Relaxed point defects in SrBi2O6 (P-31m)

Each is one defect in a periodic cell, named by the atoms that it adds and removes. Nearby atoms may have rearranged, and its site needn't be the most stable one. Unless it was free, the lattice is the bulk crystal's, which may come from another functional.

One interstitial Ag atom (AgBi12O36Sr6), relaxed in r2SCAN with the lattice free:
55
Lattice="0 9.7001 0 8.4006 -4.8501 0 -8.4006 14.5502 -10.855" pbc="T T T"
O -1.039 11.533 -9.32
O -3.843 12.731 -9.32
O -6.314 14.54 -9.339
O -3.81 16.359 -9.339
O -6.637 17.618 -9.339
O -3.478 19.403 -9.32
O -0.72 14.628 -9.214
O -0.957 17.58 -9.214
O -6.683 21.159 -9.214
Bi -5.587 16.172 -8.188
Bi -2.787 11.322 -8.135
Bi -5.591 12.938 -8.134
Bi 0.015 12.943 -8.134
Bi -2.784 17.786 -8.134
Bi 0.013 16.172 -7.86
O -2.072 9.709 -6.965
O -4.542 11.51 -6.965
O 1.062 11.498 -7.01
O -1.747 12.748 -6.965
O -4.863 14.568 -7.01
O -4.559 17.601 -7.01
O 1.085 7.954 -6.865
O 0.761 14.503 -6.865
O -1.806 16.359 -6.865
Sr 2.904 4.803 -5.434
Sr 0.013 9.81 -5.434
Sr -2.877 14.503 -5.434
O -0.734 4.803 -4.003
O 1.833 6.659 -4.003
O -1.058 7.954 -4.003
O 4.569 1.81 -3.903
O 1.774 3.048 -3.903
O 4.89 4.868 -3.858
O 4.586 7.901 -3.858
O 2.099 9.709 -3.903
O -1.035 11.498 -3.858
Bi 0.013 6.472 -3.008
Bi 2.814 1.622 -2.733
Bi 0.012 3.243 -2.734
Bi 5.618 3.238 -2.734
Bi 5.614 6.472 -2.68
Bi 2.811 8.086 -2.734
O 6.71 1.759 -1.654
O 0.747 4.928 -1.654
O 0.984 7.88 -1.654
O 6.664 -1.782 -1.529
O 3.505 0.003 -1.548
O 1.066 1.833 -1.548
O 3.87 3.03 -1.548
O 6.341 4.84 -1.529
O 3.837 6.659 -1.529
Sr 5.494 -0.064 -0.007
Sr 0.013 0.144 -0.007
Sr 2.933 4.786 -0.006
Ag 0.013 6.472 -0.006

One Bi vacancy (Bi15O48Sr8, net moment 1 μB), relaxed in r2SCAN:
71
Lattice="0 0 10.7384 5.5711 9.6494 0 -11.1421 0 0" pbc="T T T"
Sr -8.267 4.804 0.005
Sr -5.929 0.058 0.132
O -4.09 3.181 1.253
O 1.864 6.554 1.474
O -3.88 6.778 1.464
O -1.054 7.665 1.467
O 4.54 8.066 1.539
O 1.705 9.528 1.483
O -8.838 0.01 1.56
O -6.393 5.01 1.588
O -6.803 1.993 1.663
O -1.342 4.171 2.025
O -0.026 1.734 2.069
Bi -2.877 1.6 2.228
O 1.671 3.783 2.166
Bi 2.704 8.056 2.627
Bi -5.571 3.377 2.685
Bi 0 6.296 2.685
Bi -5.571 6.603 2.685
Bi -2.704 8.056 2.742
Bi -8.266 1.6 3.141
O -1.671 3.783 3.203
O 0.026 1.734 3.3
O 1.342 4.171 3.344
O -4.339 1.993 3.706
O -2.304 0.01 3.809
O -4.749 5.01 3.781
O -4.54 8.066 3.83
O -1.864 6.554 3.895
O 3.88 6.778 3.905
O 1.054 7.665 3.902
O -1.705 9.528 3.886
O -7.052 3.181 4.116
Sr -5.213 0.058 5.237
Sr -2.875 4.804 5.364
Sr -8.173 4.983 5.409
Sr 5.164 9.421 5.394
O 1.748 3.068 6.833
O -0.686 4.844 6.848
O -3.867 6.553 6.798
O -0.978 7.902 6.832
O -3.653 9.633 6.792
O -6.595 1.658 6.87
O -1.038 1.821 6.9
O -3.803 2.937 6.925
O -6.25 4.719 6.891
O 1.803 6.605 7.002
O -6.67 7.707 6.953
O 2.258 9.598 6.954
Bi -8.409 1.575 7.943
Bi -2.8 8.016 7.863
Bi -5.571 3.075 8.054
Bi 0 3.254 8.054
Bi -5.571 6.322 8.054
Bi 0 6.468 8.054
Bi -2.733 1.575 8.164
Bi 2.8 8.016 8.244
O -1.803 6.605 9.105
O -4.548 1.658 9.237
O 1.038 1.821 9.207
O -7.339 2.937 9.183
O -4.892 4.719 9.217
O -4.472 7.707 9.155
O -2.258 9.598 9.154
O -1.748 3.068 9.274
O 0.686 4.844 9.26
O -7.276 6.553 9.31
O 0.978 7.902 9.275
O 3.653 9.633 9.315
Sr -2.969 4.983 10.699
Sr -5.164 9.421 10.714
